Relaxed surfaces of Ga3Ti13B20 (P-6m2)

Miller indices refer to the conventional cell with roughly a = 3.0 Å, c = 45.0 Å. A slab's termination, or an adsorbate's site, needn't be the most stable one. Unless it was free, the lattice is the bulk crystal's, which may come from another functional.

A (0001) slab (20 B, 3 Ga and 13 Ti atoms), relaxed in r2SCAN with the first 28 atoms held:
36
Lattice="3.0231 0 0 -1.5116 2.6181 0 0 0 57.5221" pbc="T T F"
Ti 0 1.745 12.692
B 0 0 14.308
B 1.512 0.873 14.307
Ti 0 1.745 15.92
B 0 0 17.531
B 1.512 0.873 17.533
Ti 0 1.745 19.148
B 0 0 20.762
B 1.512 0.873 20.778
Ti 0 1.745 22.308
Ga 0 0 24.489
Ti 0 1.745 26.672
B 0 0 28.221
B 1.512 0.873 28.206
Ti 0 1.745 29.831
B 0 0 31.455
B 1.512 0.873 31.454
Ti 0 1.745 33.079
B 0 0 34.688
B 1.512 0.873 34.703
Ti 0 1.745 36.237
Ga 0 0 38.422
Ti 0 1.745 40.607
B 1.512 0.873 42.141
B 0 0 42.156
Ti 0 1.745 43.765
B 0 0 45.389
B 1.512 0.873 45.389
Ga 0 0 7.395
Ti 0 1.745 9.527
B 0 0 11.074
B 1.512 0.873 11.067
Ti 0 1.745 47.01
B 0 0 48.627
B 1.512 0.873 48.626
Ti 0 1.745 50.158
